Relaxed crystal structures

TaI2Cl2 (Immm), relaxed in r2SCAN+rVV10:
{"group": "Immm", "cell": {"a": 7.142, "b": 8.982, "c": 9.518}, "sites": [["Ta", "4e", 0.2186, 0, 0], ["Cl", "4g", 0, 0.2065, 0], ["Cl", "4h", 0.5, 0.1758, 0], ["I", "8m", 0.2491, 0, 0.2807]]}

TaI2Cl2 (Immm), relaxed in r2SCAN+rVV10:
{"group": "Immm", "cell": {"a": 7.503, "b": 9.816, "c": 8.182}, "sites": [["Ta", "4e", 0.208, 0, 0], ["I", "4g", 0, 0.231, 0], ["I", "4h", 0.5, 0.1936, 0], ["Cl", "8m", 0.23, 0, 0.2826]]}

ZrICl (C2/m), relaxed in r2SCAN+rVV10:
{"group": "C2/m", "cell": {"a": 14.842, "b": 3.573, "c": 6.391, "beta": 107.15}, "sites": [["Zr", "4i", 0.253, 0, 0.2032], ["I", "4i", 0.9069, 0, 0.1895], ["Cl", "4i", 0.346, 0, 0.6428]]}

HfICl (C2/m), relaxed in r2SCAN+rVV10:
{"group": "C2/m", "cell": {"a": 14.93, "b": 3.51, "c": 6.294, "beta": 106.79}, "sites": [["Hf", "4i", 0.2532, 0, 0.1994], ["I", "4i", 0.9074, 0, 0.1898], ["Cl", "4i", 0.3442, 0, 0.6398]]}

Ba2IrCl (R-3m), relaxed in r2SCAN+rVV10:
{"group": "R-3m", "cell": {"a": 4.47, "c": 22.435}, "sites": [["Ir", "3a", 0, 0, 0], ["Cl", "3b", 0, 0, 0.5], ["Ba", "6c", 0, 0, 0.2605]]}

ZrI2Cl (Pmmn), relaxed in r2SCAN+rVV10:
{"group": "Pmmn", "origin": 2, "cell": {"a": 13.212, "b": 6.383, "c": 6.64}, "sites": [["Zr", "4e", 0.25, 0.0132, 0.2493], ["Cl", "2a", 0.25, 0.25, 0.5538], ["Cl", "2b", 0.25, 0.75, 0.957], ["I", "4f", 0.4082, 0.25, 0.0546], ["I", "4f", 0.5962, 0.25, 0.5538]]}

ZrICl2 (Pmmn), relaxed in r2SCAN+rVV10:
{"group": "Pmmn", "origin": 2, "cell": {"a": 11.258, "b": 6.249, "c": 7.188}, "sites": [["Zr", "4e", 0.25, 0.0132, 0.2698], ["I", "2a", 0.25, 0.25, 0.612], ["I", "2b", 0.25, 0.75, 0.9322], ["Cl", "4f", 0.4081, 0.25, 0.128], ["Cl", "4f", 0.5945, 0.25, 0.6012]]}

ZrI2Cl (Pmm2), relaxed in r2SCAN+rVV10:
{"group": "Pmm2", "cell": {"a": 12.235, "b": 6.402, "c": 7.236}, "sites": [["Zr", "2g", 0, 0.24, 0.26], ["I", "1a", 0, 0, 0.5965], ["I", "2e", 0.1728, 0, 0.0905], ["I", "1b", 0, 0.5, 0.9285], ["I", "2f", 0.1703, 0.5, 0.4268], ["Zr", "2h", 0.5, 0.2662, 0.7511], ["I", "1d", 0.5, 0.5, 0.412], ["Cl", "2f", 0.3549, 0.5, 0.8914], ["I", "1c", 0.5, 0, 0.084], ["Cl", "2e", 0.3587, 0, 0.6253]]}
